LuAu5 (F-43m)

This crystal was modelled from YAu5 (F-43m; itself a constructed crystal) by replacing Y by Lu.

Method
Our DFT code relaxed the cell in PBEsol, with our DFT code's soft PAW datasets, plane waves to 420 eV, Gaussian smearing of 0.1 eV. A copy was also relaxed with the hybrid HSE06 (our DFT code), the machine-learned potential SevenNet-0 and r2SCAN (our DFT code).

Computing times, on virtual CPUs of a shared AMD EPYC server
Method | k-points | One run
PBEsol (our DFT code) | 9×9×9 | 39 s on 1 CPU
r2SCAN (our DFT code) | 9×9×9 | 33 s on 1 CPU
MS1 (VASP) | 9×9×9 | not given
HSE06 (our DFT code) | 7×7×7 | 54 s on 6 CPUs
HSEsol (our DFT code) | 7×7×7 | 3.2 min on 6 CPUs
SevenNet-0 | n/a | under 1 s on 1 CPU
One run is the wall time to compute the 6-atom cell from scratch, at fixed geometry with those k-points, plus any analysis of its bands, orbitals and charges, which differs between methods.

A machine-learned potential finds that this structure, once disturbed, distorts and gains at least 29 meV per atom. HSE06 tends to make a metal's bands too wide and its moments too large, so a GGA is often nearer to measurement. The density of states is a broadened average over interpolated bands, and can be 20% or more from the value at the Fermi level itself.

Properties
Property | PBEsol | HSE06 | SevenNet-0 | r2SCAN
Formation energy (eV/atom) | −0.396 | −0.402 | −0.409 | −0.410
Volume per atom (Å³) | 18.66 | 19.29 | 19.68 | 19.14
Bulk modulus (GPa) | 149 | 127 | 119 | 137
Density of states at E_F (states/eV per atom) | 0.49 | 0.51 | n/a | 0.52
Shear modulus (GPa) | 38 | 15 | 16 | 25
Debye temperature from elasticity (K) | 188 | 122 | 125 | 155
Highest phonon at Γ (cm⁻¹) | 246 | 232 | 226 | 236

It has no band gap in PBEsol. It has none in HSE06 or HSEsol either.

Stability
At 0 K, PBEsol finds it unstable, with imaginary vibration at the zone centre (down to 27i cm⁻¹).

Structure
Cubic, F-43m (No. 216), with a = 7.650 Å
Lu 4a (0, 0, 0)
Au 4c (1/4, 1/4, 1/4), 16e (0.125, 0.125, 0.625)